Relaxed structures: Pm-3m YB6(110) on Fm-3m Cu(110)

3 cells of YB6(110) on 8 of Cu(110), with [1-11] along [001]; the film is strained by +0.9% and +0.9% in the plane and −0.5% along its normal. The learned potential PET-MAD placed the film on the substrate, for up to three pairs of terminations. DFT then relaxed up to 6 Å on each side of the interface, with the rest of the substrate held and the rest of the film rigid, and the same atoms of each slab alone.

The interface (72 B, 80 Cu and 12 Y atoms), relaxed in r2SCAN+rVV10:
164
Lattice="0 7.1388 0 -10.0957 0 0 0 0 35.84" pbc="T T F"
Cu -8.83 1.783 6.718
Cu -6.306 1.783 6.718
Cu -3.782 1.783 6.718
Cu -1.258 1.783 6.718
Cu -8.83 5.352 6.718
Cu -6.306 5.352 6.718
Cu -3.782 5.352 6.718
Cu -1.258 5.352 6.718
Cu -10.092 3.568 7.854
Cu -7.568 3.568 7.854
Cu -5.044 3.568 7.854
Cu -2.52 3.568 7.854
Cu -10.092 7.137 7.854
Cu -7.568 7.137 7.854
Cu -5.044 7.137 7.854
Cu -2.52 7.137 7.854
Cu -8.829 1.785 9.151
Cu -6.305 1.785 9.151
Cu -3.781 1.785 9.151
Cu -1.257 1.785 9.151
Cu -8.829 5.354 9.151
Cu -6.305 5.354 9.151
Cu -3.781 5.354 9.151
Cu -1.257 5.354 9.151
Cu -10.094 0 10.386
Cu -7.57 0 10.386
Cu -5.046 0 10.386
Cu -2.523 0 10.386
Cu -10.094 3.569 10.386
Cu -7.57 3.569 10.386
Cu -5.046 3.569 10.386
Cu -2.523 3.569 10.386
Cu -8.834 1.785 11.624
Cu -6.31 1.785 11.624
Cu -3.786 1.785 11.624
Cu -1.262 1.785 11.624
Cu -8.834 5.354 11.624
Cu -6.31 5.354 11.624
Cu -3.786 5.354 11.624
Cu -1.262 5.354 11.624
Cu -7.574 0.01 12.904
Cu -5.038 0.006 12.887
Cu -10.089 3.587 12.886
Cu -7.579 3.553 12.893
Cu -5.061 3.565 12.897
Cu -2.512 3.575 12.899
Cu -10.094 7.127 12.903
Cu -2.534 7.133 12.883
Cu -1.252 1.782 14.125
Cu -6.324 5.357 14.129
Cu -8.85 1.771 14.181
Cu -6.307 1.761 14.212
Cu -3.788 1.816 14.162
Cu -3.787 5.327 14.155
Cu -8.816 5.364 14.19
Cu -1.265 5.377 14.212
Cu -2.546 0.044 15.373
Cu -7.572 3.533 15.401
Cu -5.078 3.566 15.429
Cu -2.497 3.587 15.434
Cu -0.002 3.599 15.381
Cu -5.026 7.099 15.385
Cu -7.579 0.002 15.467
Cu -10.094 7.124 15.467
Cu -1.273 1.816 16.606
Cu -6.315 5.316 16.612
Cu -8.834 1.795 16.725
Cu -3.861 1.855 16.662
Cu -3.726 5.325 16.653
Cu -6.266 1.643 16.804
Cu -8.835 5.316 16.755
Cu -1.318 5.49 16.821
Cu -0.178 3.663 17.804
Cu -2.663 0.249 17.851
Cu -7.396 3.404 17.865
Cu -4.962 6.899 17.888
Cu -10.087 0.152 17.961
Cu -2.564 3.452 17.971
Cu -5.015 3.75 17.973
Cu -7.596 6.962 17.976
B -4.925 1.824 18.77
B -2.601 5.389 18.789
B -6.175 0.86 19.029
B -8.614 4.475 19
B -9.04 2.925 19.135
B -1.448 6.44 19.099
B -4.262 2.875 19.915
B -3.305 4.359 19.914
B -7.782 5.444 20.039
B -0.811 0.472 20.066
B -9.895 1.891 20.071
B -6.761 6.838 20.058
Y -3.725 0.057 20.794
B -1.398 1.964 20.838
B -2.756 2.93 20.807
B -4.827 4.332 20.783
B -6.18 5.318 20.807
Y -7.083 2.524 20.904
Y -0.441 4.711 20.853
B -9.493 0.547 21.088
B -8.169 6.758 21.093
B -4.294 2.927 21.707
B -3.294 4.345 21.703
B -0.951 0.568 21.812
B -10.06 1.984 21.827
B -7.616 5.296 21.799
B -6.607 6.709 21.797
B -5.935 0.537 22.916
B -4.949 1.972 22.891
B -9.353 2.944 22.925
B -8.311 4.334 22.916
B -2.626 5.3 22.884
B -1.631 6.73 22.915
Y -8.856 0.095 23.809
B -4.444 0.551 23.795
B -6.473 1.967 23.769
Y -2.134 2.465 23.788
B -7.824 2.911 23.788
B -9.837 4.367 23.783
Y -5.457 4.858 23.789
B -1.097 5.302 23.772
B -3.123 6.723 23.788
B -5.972 0.542 24.65
B -9.337 2.922 24.65
B -2.607 5.301 24.65
B -4.966 1.97 24.651
B -8.331 4.349 24.651
B -1.601 6.729 24.651
B -0.94 0.547 25.781
B -10.024 1.984 25.782
B -4.306 2.926 25.781
B -3.294 4.363 25.782
B -7.671 5.306 25.781
B -6.659 6.743 25.782
B -9.525 0.556 26.612
B -1.451 1.985 26.607
B -2.795 2.935 26.612
B -4.816 4.364 26.607
B -6.16 5.315 26.612
B -8.181 6.744 26.607
Y -3.627 0.069 26.665
Y -6.992 2.448 26.665
Y -0.262 4.828 26.665
B -0.96 0.541 27.534
B -10.028 1.995 27.527
B -4.325 2.921 27.534
B -3.298 4.375 27.527
B -7.69 5.301 27.534
B -6.663 6.754 27.527
B -6.035 0.527 28.779
B -4.983 2.019 28.77
B -9.401 2.907 28.779
B -8.348 4.398 28.77
B -2.67 5.287 28.779
B -1.618 6.778 28.77
Y -8.843 0.116 29.054
Y -2.112 2.496 29.054
Y -5.477 4.875 29.054
B -4.444 0.528 29.284
B -6.567 2.016 29.3
B -7.809 2.907 29.284
B -9.932 4.395 29.3
B -1.078 5.287 29.284
B -3.202 6.775 29.3

The strained slab of Pm-3m YB6(110) alone (72 B and 12 Y atoms), relaxed in r2SCAN+rVV10:
84
Lattice="0 7.1388 0 -10.0957 0 0 0 0 24" pbc="T T F"
B -5.907 0.661 6.875
B -5.047 1.874 6.877
B -9.272 3.04 6.875
B -8.412 4.254 6.877
B -2.542 5.42 6.875
B -1.681 6.633 6.877
B -0.925 0.564 7.768
B -10.026 1.969 7.765
B -4.29 2.943 7.768
B -3.296 4.348 7.765
B -7.655 5.323 7.768
B -6.661 6.728 7.765
Y -3.793 0.083 8.478
Y -7.158 2.463 8.478
Y -0.427 4.843 8.478
B -9.512 0.552 8.672
B -1.436 1.981 8.675
B -2.782 2.931 8.672
B -4.802 4.361 8.675
B -6.147 5.311 8.672
B -8.167 6.74 8.675
B -0.929 0.553 9.535
B -10.015 1.981 9.533
B -4.294 2.933 9.535
B -3.285 4.361 9.532
B -7.66 5.313 9.535
B -6.65 6.74 9.532
B -5.972 0.555 10.68
B -4.964 1.973 10.681
B -9.338 2.935 10.68
B -8.329 4.352 10.681
B -2.607 5.315 10.68
B -1.599 6.732 10.681
Y -8.857 0.071 11.539
Y -2.126 2.45 11.539
Y -5.492 4.83 11.539
B -4.457 0.548 11.557
B -6.478 1.976 11.552
B -7.822 2.927 11.557
B -9.843 4.356 11.552
B -1.092 5.307 11.557
B -3.112 6.735 11.552
B -5.972 0.546 12.421
B -4.966 1.973 12.423
B -9.338 2.926 12.421
B -8.332 4.353 12.423
B -2.607 5.305 12.421
B -1.601 6.732 12.423
B -0.941 0.55 13.553
B -10.025 1.987 13.553
B -4.306 2.93 13.553
B -3.294 4.367 13.553
B -7.671 5.31 13.553
B -6.66 6.747 13.553
Y -3.628 0.072 14.436
B -9.526 0.559 14.383
B -1.451 1.988 14.378
Y -6.993 2.452 14.436
B -2.796 2.939 14.383
B -4.817 4.368 14.378
Y -0.262 4.831 14.436
B -6.161 5.319 14.383
B -8.182 6.748 14.378
B -0.961 0.545 15.305
B -10.029 1.999 15.299
B -4.326 2.925 15.305
B -3.299 4.378 15.299
B -7.691 5.304 15.305
B -6.664 6.758 15.299
B -4.984 2.023 16.542
B -8.349 4.402 16.542
B -1.618 6.782 16.542
B -6.036 0.531 16.551
B -9.401 2.911 16.551
B -2.671 5.29 16.551
Y -8.843 0.12 16.825
Y -2.113 2.499 16.825
Y -5.478 4.879 16.825
B -4.444 0.532 17.056
B -6.567 2.019 17.072
B -7.809 2.911 17.056
B -9.933 4.399 17.072
B -1.079 5.291 17.056
B -3.202 6.779 17.072

The interface (72 B, 80 Cu and 12 Y atoms), relaxed in r2SCAN+rVV10:
164
Lattice="0 7.1388 0 -10.0957 0 0 0 0 38.4" pbc="T T F"
Cu -8.83 1.783 7.66
Cu -6.306 1.783 7.66
Cu -3.782 1.783 7.66
Cu -1.258 1.783 7.66
Cu -8.83 5.352 7.66
Cu -6.306 5.352 7.66
Cu -3.782 5.352 7.66
Cu -1.258 5.352 7.66
Cu -10.092 3.568 8.795
Cu -7.568 3.568 8.795
Cu -5.044 3.568 8.795
Cu -2.52 3.568 8.795
Cu -10.092 7.137 8.795
Cu -7.568 7.137 8.795
Cu -5.044 7.137 8.795
Cu -2.52 7.137 8.795
Cu -8.829 1.785 10.092
Cu -6.305 1.785 10.092
Cu -3.781 1.785 10.092
Cu -1.257 1.785 10.092
Cu -8.829 5.354 10.092
Cu -6.305 5.354 10.092
Cu -3.781 5.354 10.092
Cu -1.257 5.354 10.092
Cu -10.094 0 11.327
Cu -7.57 0 11.327
Cu -5.046 0 11.327
Cu -2.523 0 11.327
Cu -10.094 3.569 11.327
Cu -7.57 3.569 11.327
Cu -5.046 3.569 11.327
Cu -2.523 3.569 11.327
Cu -8.834 1.785 12.565
Cu -6.31 1.785 12.565
Cu -3.786 1.785 12.565
Cu -1.262 1.785 12.565
Cu -8.834 5.354 12.565
Cu -6.31 5.354 12.565
Cu -3.786 5.354 12.565
Cu -1.262 5.354 12.565
Cu -5.048 -0.001 13.826
Cu -7.563 3.58 13.838
Cu -5.047 3.567 13.829
Cu -2.533 3.556 13.839
Cu -0.001 3.567 13.829
Cu -0.001 7.138 13.763
Cu -2.523 0.013 13.857
Cu -7.573 7.122 13.855
Cu -8.822 1.802 15.068
Cu -6.314 1.774 15.08
Cu -3.789 1.772 15.135
Cu -1.273 1.811 15.13
Cu -8.824 5.32 15.129
Cu -1.274 5.33 15.071
Cu -6.307 5.359 15.133
Cu -3.785 5.359 15.079
Cu -10.094 7.135 16.137
Cu -5.05 3.563 16.335
Cu -2.499 0.012 16.448
Cu -7.559 3.56 16.373
Cu -2.541 3.571 16.375
Cu 0 3.564 16.392
Cu -7.593 7.114 16.44
Cu -5.049 7.135 16.355
Cu -8.87 1.809 17.542
Cu -6.274 1.754 17.539
Cu -1.223 5.313 17.548
Cu -3.827 5.369 17.532
Cu -3.727 1.791 17.709
Cu -1.333 1.866 17.738
Cu -8.773 5.273 17.737
Cu -6.371 5.329 17.709
Cu -0.011 0.004 18.39
Cu -5.045 3.556 18.777
Cu -5.045 7.128 18.797
Cu -7.562 3.27 18.927
Cu -2.543 3.861 18.937
Cu -7.635 0.169 19.043
Cu -10.094 3.556 19.01
Cu -2.463 6.924 19.054
B -7.799 1.855 20.511
B -2.249 5.223 20.536
B -9.025 2.812 20.647
B -1.028 4.264 20.679
B -5.66 0.424 20.782
Y -3.511 2.057 20.843
Y -6.54 5.025 20.848
B -4.394 6.652 20.763
Y -10.09 7.067 20.939
B -7.275 0.435 21.211
B -6.223 1.936 21.182
B -3.836 5.134 21.17
B -2.787 6.639 21.219
B -0.501 2.807 21.293
B -9.544 4.262 21.291
B -4.468 4.237 22.448
B -2.161 0.374 22.515
B -1.165 1.851 22.489
B -5.587 2.835 22.451
B -8.879 5.212 22.491
B -7.897 6.697 22.511
Y -8.322 2.433 23.219
Y -1.737 4.631 23.248
B -0.654 0.433 23.425
B -2.694 1.834 23.379
B -4.042 2.786 23.355
B -6.008 4.286 23.357
B -7.354 5.24 23.38
B -9.4 6.629 23.426
Y -5.009 7.107 23.482
B -1.181 1.865 24.245
B -5.546 2.834 24.217
B -4.505 4.235 24.216
B -8.868 5.199 24.245
B -2.171 0.433 24.256
B -7.883 6.637 24.255
B -7.207 0.449 25.376
B -6.209 1.881 25.368
B -0.487 2.826 25.367
B -9.56 4.238 25.367
B -3.84 5.185 25.368
B -2.843 6.618 25.376
B -5.696 0.438 26.238
B -7.718 1.868 26.239
B -9.061 2.818 26.238
B -0.988 4.247 26.239
B -2.33 5.197 26.238
B -4.353 6.627 26.239
Y -10.059 0 26.423
Y -3.328 2.38 26.423
Y -6.693 4.759 26.423
B -7.21 0.445 27.107
B -6.204 1.865 27.102
B -0.479 2.824 27.107
B -9.569 4.245 27.102
B -3.844 5.204 27.107
B -2.839 6.624 27.102
B -2.157 0.451 28.225
B -1.161 1.861 28.229
B -5.522 2.831 28.225
B -4.527 4.24 28.229
B -8.887 5.211 28.225
B -7.892 6.62 28.229
B -0.651 0.441 29.094
B -2.669 1.866 29.096
B -4.016 2.821 29.094
B -6.034 4.246 29.096
B -7.381 5.2 29.094
B -9.399 6.626 29.096
Y -8.393 2.354 29.288
Y -1.662 4.734 29.288
Y -5.028 7.113 29.288
B -2.151 0.461 30.01
B -1.172 1.846 30.012
B -5.516 2.841 30.01
B -4.537 4.226 30.012
B -8.881 5.221 30.01
B -7.902 6.605 30.012
B -7.133 0.556 30.868
B -6.287 1.755 30.867
B -0.403 2.936 30.868
B -9.652 4.135 30.867
B -3.768 5.315 30.868
B -2.922 6.515 30.867

The strained slab of Pm-3m YB6(110) alone (72 B and 12 Y atoms), relaxed in r2SCAN+rVV10:
84
Lattice="0 7.1388 0 -10.0957 0 0 0 0 24" pbc="T T F"
B -7.78 1.868 6.867
B -9.047 2.754 6.895
B -1.005 4.271 6.906
B -2.26 5.172 6.875
B -4.395 6.649 6.946
B -5.644 0.407 6.951
Y -3.362 2.296 7.109
Y -6.625 4.813 7.108
Y -10.059 7.108 7.11
B -7.246 0.393 7.383
B -6.194 1.912 7.385
B -0.523 2.769 7.413
B -9.522 4.259 7.421
B -3.85 5.143 7.379
B -2.79 6.654 7.381
B -2.168 0.394 8.682
B -1.144 1.875 8.69
B -5.55 2.794 8.674
B -4.482 4.258 8.678
B -8.889 5.161 8.686
B -7.866 6.647 8.683
B -0.644 0.426 9.589
B -2.667 1.841 9.594
Y -8.364 2.362 9.564
B -4.016 2.8 9.582
B -6.013 4.248 9.587
Y -1.645 4.697 9.57
B -7.362 5.202 9.589
B -9.389 6.61 9.589
Y -4.999 7.097 9.616
B -2.16 0.413 10.433
B -1.145 1.855 10.436
B -5.531 2.807 10.427
B -4.498 4.234 10.431
B -8.882 5.181 10.434
B -7.872 6.625 10.433
B -7.198 0.427 11.577
B -6.19 1.857 11.576
B -0.468 2.802 11.576
B -9.55 4.23 11.575
B -3.829 5.176 11.578
B -2.822 6.606 11.577
B -5.679 0.422 12.444
B -7.702 1.852 12.445
B -9.045 2.802 12.444
B -0.971 4.231 12.445
B -2.314 5.181 12.444
B -4.337 6.611 12.445
Y -3.312 2.364 12.629
Y -6.677 4.744 12.629
Y -10.043 7.123 12.629
B -7.193 0.429 13.313
B -6.188 1.849 13.308
B -0.463 2.808 13.313
B -9.553 4.229 13.308
B -3.828 5.188 13.313
B -2.823 6.609 13.308
B -2.141 0.436 14.431
B -1.145 1.845 14.435
B -5.506 2.815 14.431
B -4.511 4.224 14.435
B -8.871 5.195 14.431
B -7.876 6.604 14.435
B -0.635 0.425 15.3
B -2.652 1.85 15.303
B -4 2.805 15.3
B -6.018 4.23 15.303
B -7.365 5.184 15.3
B -9.383 6.61 15.303
Y -8.377 2.338 15.495
Y -1.646 4.718 15.495
Y -5.011 7.098 15.495
B -2.135 0.445 16.216
B -1.156 1.83 16.218
B -5.5 2.825 16.216
B -4.521 4.21 16.218
B -8.865 5.205 16.216
B -7.886 6.589 16.218
B -7.117 0.54 17.074
B -6.271 1.74 17.073
B -0.387 2.92 17.074
B -9.636 4.119 17.073
B -3.752 5.299 17.074
B -2.906 6.499 17.073
